Orthorhombic Li2ZnCl2Br2 from first principles

Li2ZnCl2Br2 was modelled from Li2MgCl2Br2 (Cmmm; itself a constructed crystal) by replacing Mg by Zn.

How was it computed?
Structure relaxed by r2SCAN in our DFT code. Relaxed separately: the hybrid HSE06 (our DFT code), PBEsol (our DFT code) and the machine-learned potential PET-MAD-S 1.6.

Computing times, on virtual CPUs of a shared AMD EPYC server
Method | k-points | One run
r2SCAN (our DFT code) | 4×4×7 | 25 s on 1 CPU
PBEsol (our DFT code) | 4×4×7 | 15 s on 1 CPU
PBE0 (VASP) | 3×3×4 | not given
HSE06 (our DFT code) | 3×3×4 | 37 s on 1 CPU
PET-MAD-S 1.6 | n/a | under 1 s on 1 CPU
One run is the wall time to compute the 7-atom cell from scratch, at fixed geometry with those k-points, plus any analysis of its bands, orbitals and charges, which differs between methods. Semilocal runs correct the energies, forces and stresses of PBE0 (VASP) and HSE06 (our DFT code) for a coarse k-mesh, and a single run's time leaves them out.

The formation energy's elemental references include the Br2 molecule. The HSE06 k-mesh is coarse, which can put its gap about 0.05 eV off.

Where are the atoms?
The crystal is orthorhombic (Cmmm). Its primitive cell in fractional coordinates:
a, b, c = 6.571, 6.571, 3.673 Å; α, β, γ = 90°, 90°, 112.3°
Li 0 0.5 0
Li 0.5 0 0
Zn 0.5 0.5 0.5
Cl 0.731 0.269 0.5
Cl 0.269 0.731 0.5
Br 0.2518 0.2518 0
Br 0.7482 0.7482 0

Li has 2 Br at 2.73 and 4 Cl at 2.60 Å; Zn has 4 Br at 2.58 and 2 Cl at 2.52 Å.

What does the calculation predict?
Band gap (eV): r2SCAN gives 3.80, HSE06 gives 4.61, PBEsol gives 3.15
Formation energy (eV/atom): r2SCAN gives −1.639, HSE06 gives −1.534, PBEsol gives −1.473, PET-MAD-S 1.6 gives −1.653
Volume per atom (Å³): r2SCAN gives 20.96, HSE06 gives 21.22, PBEsol gives 20.32, PET-MAD-S 1.6 gives 20.91
Mean static permittivity: r2SCAN gives 12.4, PBEsol gives 11.7
Bulk modulus (GPa): HSE06 gives 25, PBEsol gives 27, PET-MAD-S 1.6 gives 27
Harmonic-mean electron mass (m_e): r2SCAN gives 0.545, HSE06 gives 0.533, PBEsol gives 0.523

In r2SCAN the gap is direct; the valence edge is mainly Br p; the conduction edge is mainly Zn s.

What is known of its stability?
At 0 K, r2SCAN finds no imaginary vibration at the zone centre.